Relaxed point defects in LiTa2N3 (P63/mcm)

Each is one defect in a periodic cell, named by the atoms that it adds and removes. Nearby atoms may have rearranged, and its site needn't be the most stable one. Unless it was free, the lattice is the bulk crystal's, which may come from another functional.

One N vacancy (Li16N47Ta32), relaxed in r2SCAN:
95
Lattice="0 0 10.2993 10.4135 0 0 -5.2067 9.0183 0" pbc="T T T"
Ta 5.209 0 0.001
Li 2.605 1.515 0.006
Li 0.006 3.009 0.004
Li 5.211 3.008 0
Ta -2.596 4.503 0.001
Ta 2.611 4.516 0.001
Li 0.004 6.01 0
Li 5.213 6.009 0.004
Li -2.602 7.504 0.006
N 3.547 0 1.28
N 8.754 0 1.29
N 0.837 1.438 1.281
N 6.04 1.439 1.279
N -1.771 3.071 1.281
N 3.436 3.072 1.28
N 0.947 4.507 1.282
N 6.154 4.511 1.282
N -1.771 5.946 1.28
N 3.436 5.947 1.281
N -4.37 7.58 1.281
N 0.834 7.579 1.279
Ta 1.855 0 2.574
Ta 7.045 0 2.565
Ta -0.922 1.61 2.571
Ta 4.282 1.604 2.572
Ta 1.679 2.907 2.572
Ta 6.884 2.908 2.574
Ta -0.75 4.511 2.577
Ta 4.457 4.508 2.577
Ta -3.528 6.112 2.572
Ta 1.678 6.111 2.574
Ta -0.924 7.414 2.572
Ta 4.285 7.408 2.571
N 3.538 0 3.874
N 8.72 0 3.88
N 0.836 1.436 3.883
N 6.035 1.438 3.866
N 3.436 3.074 3.866
N 8.638 3.069 3.866
N 0.945 4.509 3.867
N 6.151 4.51 3.867
N -1.771 5.944 3.866
N 3.431 5.949 3.866
N -4.371 7.582 3.883
N 0.828 7.581 3.866
Ta 10.317 0 5.03
Ta 5.197 0 5.146
Li 2.65 1.589 5.123
Li 5.207 3.014 5.147
Li 0.001 6.004 5.147
Li -2.556 7.43 5.123
Li 7.768 1.527 5.163
Li 0.012 3.006 5.159
Ta 2.606 4.518 5.152
Ta 7.813 4.5 5.152
Li 5.219 6.012 5.159
Li 2.561 7.491 5.163
N 6.871 0 6.431
N -0.779 1.418 6.44
N 4.365 1.428 6.437
N 1.771 3.071 6.428
N 6.983 3.064 6.429
N -0.94 4.509 6.428
N 4.267 4.509 6.428
N 6.978 5.947 6.428
N 1.776 5.954 6.429
N -0.842 7.591 6.437
N 4.428 7.6 6.44
Ta 3.371 0 7.748
Ta 8.581 0 7.718
Ta 0.924 1.63 7.742
Ta 6.141 1.6 7.724
Ta -1.669 2.909 7.726
Ta 3.522 2.9 7.716
Ta 0.75 4.521 7.721
Ta 5.957 4.497 7.721
Ta -1.685 6.118 7.716
Ta 3.537 6.109 7.726
Ta 0.934 7.419 7.724
Ta 6.131 7.389 7.742
N 1.641 0 8.962
N 6.872 0 9.014
N 4.375 1.43 9.016
N 9.578 1.438 9.03
N 1.777 3.069 9.016
N 6.983 3.07 9.015
N -0.941 4.51 9.014
N 4.266 4.508 9.014
N -3.43 5.949 9.016
N 1.777 5.949 9.015
N -0.831 7.588 9.016
N 4.371 7.581 9.03
Ta 10.404 0 10.289
Li 7.809 1.499 10.296
Li 2.602 7.519 10.296
